Relaxed structures from a DFT study of Y in place of Zr paired with a vacancy of O at the 180° domain wall on (100) in polar orthorhombic (Pca21) ZrO2

They can include metastable forms and reference structures, such as a clean host or a free molecule. Learned potentials proposed many of the starting structures, and made any amorphous part.

The defect with the wall at one place (O127YZr63, charge +1), relaxed in r2SCAN+rVV10:
191
Lattice="5.0826 5.0604 0 -5.0826 5.0604 0 0.0006 -0.3005 42.2086" pbc="T T T"
O -1.344 3.926 0.125
O 3.738 3.926 0.125
O -3.906 6.201 0.436
O 1.177 6.201 0.436
Zr -0.222 2.498 1.168
Zr -0.222 7.558 1.168
Zr -2.727 4.872 1.457
Zr 2.356 4.873 1.457
O -1.068 5.96 2.11
O 4.015 5.961 2.11
O 1.091 3.503 2.471
O 1.091 8.563 2.471
O -1.456 3.53 2.755
O -1.456 8.59 2.754
O -3.536 5.92 3.175
O 1.547 5.92 3.175
Zr -0.189 4.871 3.8
Zr 4.894 4.871 3.8
Zr 2.375 2.482 4.105
Zr 2.375 7.542 4.105
O -0.919 1.481 4.695
O -0.919 6.542 4.695
O 1.123 3.861 5.133
O 1.123 8.921 5.133
O -1.418 3.862 5.386
O 3.664 3.862 5.385
O -3.432 6.539 5.864
O 1.651 6.539 5.864
Zr -0.145 2.507 6.438
Zr -0.145 7.568 6.438
Zr -2.672 4.871 6.754
Zr 2.41 4.871 6.754
O -0.853 0.812 7.314
O -0.853 5.872 7.314
O 1.158 3.499 7.795
O 1.158 8.56 7.796
O -1.382 3.499 8.022
O -1.382 8.559 8.021
O -3.374 5.874 8.527
O 1.708 5.874 8.527
Zr -0.108 4.863 9.075
Zr -0.108 9.924 9.074
Zr 2.443 2.5 9.396
Zr 2.443 7.56 9.397
O -0.808 1.503 9.951
O -0.808 6.564 9.95
O -3.893 3.873 10.448
O 1.189 3.873 10.447
O -1.35 3.873 10.662
O 3.733 3.874 10.66
O -3.333 6.562 11.179
O 1.75 6.563 11.18
Zr -0.075 2.508 11.713
Zr -0.075 7.569 11.713
Zr -2.608 4.868 12.037
Zr 2.474 4.869 12.035
O -0.773 0.806 12.594
O -0.77 5.864 12.59
O 1.22 3.498 13.093
O 1.221 8.556 13.096
O -1.319 3.496 13.306
O -1.319 8.555 13.3
O -3.299 5.866 13.824
O 1.784 5.865 13.828
Zr -0.043 4.865 14.351
Zr -0.044 9.922 14.35
Zr -2.577 2.501 14.677
Zr 2.503 2.504 14.673
O -0.738 1.504 15.241
O -0.741 6.57 15.232
O -3.832 3.872 15.741
O 1.25 3.873 15.734
O 3.791 3.886 15.941
O -1.287 3.87 15.952
O -3.271 6.56 16.465
O 1.818 6.567 16.479
Zr -0.008 2.51 16.989
Zr -0.016 7.566 16.989
Zr -2.547 4.862 17.314
Zr 2.534 4.872 17.316
O -0.725 0.821 17.901
O -0.7 5.849 17.862
O 1.282 3.514 18.364
O 1.281 8.557 18.391
O -1.264 3.489 18.622
O -1.255 8.539 18.556
O -3.262 5.881 19.087
O 1.856 5.879 19.17
Zr 0.013 4.869 19.638
Zr 0.026 9.923 19.603
Zr 2.556 2.494 19.923
Zr -2.49 2.512 20.004
O -0.766 6.494 20.511
O -0.647 1.51 20.598
O -3.721 3.926 21.024
O 1.299 3.854 21.009
O 3.838 3.925 21.117
O -1.198 3.882 21.297
O -3.181 6.628 21.797
O 1.961 6.566 21.906
Zr 0.063 2.53 22.326
Y 0.02 7.569 22.316
Zr 2.68 4.821 22.469
Zr -2.502 4.88 22.6
O -0.791 0.858 23.285
O -0.796 5.895 23.449
O 1.303 3.854 23.71
O -3.732 3.602 23.785
O -1.21 3.451 23.888
O -1.268 8.634 23.982
O -3.406 6.042 24.28
Zr 0.029 -0.083 25.033
Zr -0.109 4.891 25.067
Zr 2.53 2.537 25.199
Zr -2.534 2.605 25.239
O -0.947 1.492 25.877
O 1.547 5.975 25.869
O -1.028 6.493 26.121
O 1.108 3.568 26.33
O 1.14 8.623 26.409
O -1.404 3.908 26.495
O 3.687 3.971 26.563
O 1.26 1.088 26.776
Zr 2.281 4.951 27.647
Zr -0.078 2.385 27.685
Zr -2.677 4.89 27.777
Zr -0.257 7.676 27.785
O 3.22 6.592 28.314
O -1.789 6.532 28.554
O 1.175 3.76 28.886
O -3.932 3.798 28.973
O 3.709 3.853 29.128
O 0.811 6.308 29.147
O -1.34 3.791 29.158
O 0.724 1.341 29.423
Zr -2.599 2.457 30.16
Zr 2.451 2.469 30.208
Zr -0.053 4.836 30.447
Zr 5.038 4.833 30.514
O 3.237 5.846 30.979
O -1.826 5.854 31.036
O 1.184 3.491 31.515
O 1.21 8.511 31.523
O -1.326 3.473 31.742
O -1.34 8.543 31.755
O 0.737 5.922 32.088
O 0.734 0.829 32.166
Zr -2.557 4.837 32.812
Zr 2.498 4.858 32.806
Zr -0.026 2.485 33.131
Zr -0.024 7.543 33.134
O 3.264 6.521 33.64
O -1.809 6.512 33.661
O 1.24 3.861 34.14
O -3.842 3.856 34.152
O -1.293 3.833 34.387
O 3.787 3.838 34.386
O 0.737 1.465 34.834
O 0.751 6.505 34.809
Zr -2.543 2.475 35.457
Zr 2.541 2.475 35.455
Zr 0.01 -0.217 35.767
Zr 0.009 4.842 35.772
O -1.773 5.874 36.309
O 3.306 5.872 36.303
O 1.279 3.481 36.785
O 1.278 8.537 36.785
O -1.261 3.494 37.045
O -1.261 8.555 37.045
O 0.797 5.879 37.45
O 0.795 0.813 37.457
Zr -2.512 4.865 38.107
Zr 2.571 4.865 38.105
Zr 0.052 2.47 38.407
Zr 0.051 7.532 38.408
O -1.679 1.427 38.985
O -1.678 6.487 38.987
O -3.766 3.818 39.42
O 1.317 3.818 39.418
O -1.229 3.839 39.706
O 3.853 3.839 39.706
O 0.944 1.375 40.039
O 0.944 6.434 40.037
Zr -2.497 2.475 40.753
Zr 2.586 2.476 40.753
Zr -4.995 4.852 41.039
Zr 0.088 4.852 41.038
O -1.298 1.156 41.715
O -1.298 6.217 41.715
O 1.208 3.422 42.051
O 1.208 8.482 42.051
